Relaxed point defects in TmCo4Sn6 (I-42m)

Each is one defect in a periodic cell, named by the atoms that it adds and removes. Nearby atoms may have rearranged, and its site needn't be the most stable one. Unless it was free, the lattice is the bulk crystal's, which may come from another functional.

One Co vacancy (Co19Sn30Tm5, net moment 7.6 μB), relaxed in r2SCAN:
54
Lattice="-6.6269 6.6269 0 6.6269 0 -9.3441 -3.3134 -3.3134 -14.0162" pbc="T T T"
Co 1.21 -1.182 -22.688
Co -1.182 1.21 -22.688
Sn 2.223 -2.197 -20.628
Sn -2.197 2.223 -20.628
Co -4.515 2.112 -19.404
Tm 0.029 0.029 -18.689
Co 2.17 -2.169 -18.011
Co -2.169 2.17 -18.011
Sn -2.141 -2.141 -16.751
Sn -4.458 2.168 -16.754
Sn -2.174 4.453 -16.76
Sn 1.141 -1.132 -15.967
Sn -1.132 1.141 -15.967
Co -1.155 -1.155 -14.684
Co -5.483 1.144 -14.709
Co 1.184 1.184 -14.736
Tm -3.264 -3.264 -14.006
Sn -3.296 0.022 -14.003
Sn 3.305 -0.006 -14.026
Sn -6.605 3.331 -14.003
Tm -3.312 3.315 -13.987
Sn -0.006 3.305 -14.026
Co 1.102 -1.108 -13.32
Co -1.108 1.102 -13.32
Sn -5.491 1.136 -12.082
Sn 1.185 1.185 -12.102
Sn -1.178 5.449 -12.045
Sn -1.23 -1.23 -11.938
Sn -2.149 2.12 -11.289
Sn -4.507 4.478 -11.289
Co -4.452 2.175 -10.043
Co 2.191 2.191 -10.042
Co -2.22 4.407 -10.03
Sn -3.254 -0.064 -9.367
Tm 0.107 0.107 -9.378
Sn -6.691 3.373 -9.367
Sn 3.356 0.002 -9.335
Sn 0.002 3.356 -9.335
Co -2.076 2.067 -8.682
Co -4.56 4.551 -8.682
Sn -4.439 2.188 -7.459
Sn 2.223 2.223 -7.41
Sn -2.241 4.386 -7.418
Sn -1.095 1.091 -6.604
Sn -5.535 5.532 -6.604
Co 1.226 1.226 -5.355
Co -1.229 -1.229 -5.328
Tm -3.338 3.289 -4.672
Sn -0.013 3.312 -4.685
Sn -3.315 6.614 -4.685
Co -1.112 1.101 -3.982
Co -5.525 5.515 -3.982
Sn -2.133 2.159 -1.953
Sn -4.467 4.494 -1.953

One Tm vacancy (Co20Sn30Tm4, net moment 5.1 μB), relaxed in r2SCAN:
54
Lattice="-6.6269 6.6269 0 6.6269 0 -9.3441 -3.3134 -3.3134 -14.0162" pbc="T T T"
Co 1.015 -1.01 -22.645
Co -1.01 1.015 -22.645
Sn 2.172 -2.187 -20.764
Sn -2.187 2.172 -20.764
Co -4.431 2.196 -19.428
Sn 0.002 -3.305 -18.68
Sn -3.305 0.002 -18.68
Tm 0.002 0.002 -18.733
Co 2.136 -2.121 -18.041
Co -2.121 2.136 -18.041
Sn -4.42 2.207 -16.783
Sn -2.184 4.443 -16.757
Sn -2.204 -2.204 -16.625
Sn 1.179 -1.131 -15.978
Sn -1.131 1.179 -15.978
Co -1.055 -1.055 -14.737
Co 1.16 1.16 -14.701
Co -5.375 1.252 -14.692
Sn -3.32 -0.133 -14.036
Sn 3.318 -0.027 -13.974
Sn -6.759 3.307 -14.036
Tm -3.355 3.272 -14.004
Sn -0.027 3.318 -13.974
Co 1.161 -1.197 -13.351
Co -1.197 1.161 -13.351
Sn -1.145 -1.145 -12.079
Sn 1.105 1.105 -12.086
Sn -5.398 1.228 -12.071
Sn -1.108 5.519 -11.938
Sn -2.141 2.132 -11.282
Sn -4.495 4.485 -11.282
Co -2.218 -2.218 -10.088
Co 2.065 2.065 -10.006
Co -4.421 2.206 -10.007
Co -2.271 4.355 -10.047
Sn -3.304 -0.007 -9.367
Sn -6.634 3.323 -9.367
Tm 0.045 0.045 -9.315
Sn 3.447 0.006 -9.341
Sn 0.006 3.447 -9.341
Co -2.092 2.109 -8.65
Co -4.518 4.535 -8.65
Sn 2.096 2.096 -7.391
Sn -4.437 2.189 -7.406
Sn -2.192 4.435 -7.406
Sn -1.147 1.125 -6.569
Sn -5.502 5.48 -6.569
Co -1.171 -1.171 -5.337
Co 1.153 1.153 -5.304
Tm -3.331 3.295 -4.67
Co -1.153 1.148 -3.925
Co -5.479 5.474 -3.925
Sn -2.216 2.213 -1.916
Sn -4.414 4.41 -1.916

One Sn vacancy (Co20Sn29Tm5, net moment 4.5 μB), relaxed in r2SCAN:
54
Lattice="-6.6269 6.6269 0 6.6269 0 -9.3441 -3.3134 -3.3134 -14.0162" pbc="T T T"
Co 1.181 -1.196 -22.643
Co -1.197 1.182 -22.643
Sn 2.145 -2.197 -20.584
Sn -2.198 2.146 -20.584
Co -4.489 2.139 -19.338
Tm -0.028 -0.027 -18.66
Co 2.133 -2.187 -17.969
Co -2.188 2.135 -17.969
Sn -2.229 -2.228 -16.734
Sn -4.426 2.202 -16.602
Tm -2.189 4.439 -16.502
Sn 1.147 -1.126 -15.919
Sn -1.127 1.148 -15.919
Co -1.215 -1.214 -14.687
Co -5.572 1.056 -14.678
Co 1.205 1.206 -14.661
Sn 3.32 -0.167 -14.027
Sn -3.314 0.12 -13.995
Sn -6.508 3.314 -13.995
Sn -0.168 3.321 -14.027
Tm -3.261 -3.26 -13.945
Co 1.022 -1.041 -13.269
Co -1.042 1.023 -13.269
Sn -1.22 -1.219 -12.061
Sn -5.515 1.113 -12.053
Sn 1.211 1.212 -12.066
Sn -1.104 5.524 -11.987
Sn -2.217 2.175 -11.381
Sn -4.452 4.411 -11.381
Co -2.179 -2.178 -9.997
Co -4.482 2.146 -10.036
Co 2.161 2.162 -9.974
Co -2.207 4.421 -10.049
Tm 0.004 0.005 -9.395
Sn -3.297 -0.029 -9.301
Sn 3.311 -0.024 -9.334
Sn -6.657 3.331 -9.301
Sn -0.025 3.312 -9.334
Co -2.169 2.155 -8.664
Co -4.473 4.459 -8.664
Sn -4.464 2.164 -7.407
Sn 2.156 2.157 -7.369
Sn -2.187 4.441 -7.379
Sn -1.165 1.148 -6.622
Sn -5.48 5.463 -6.622
Co 1.116 1.117 -5.32
Co -0.926 -0.925 -5.192
Tm -3.382 3.246 -4.639
Sn -0.047 3.299 -4.613
Sn -3.329 6.581 -4.613
Co -1.258 1.223 -3.961
Co -5.405 5.37 -3.961
Sn -2.175 2.152 -1.892
Sn -4.475 4.453 -1.892
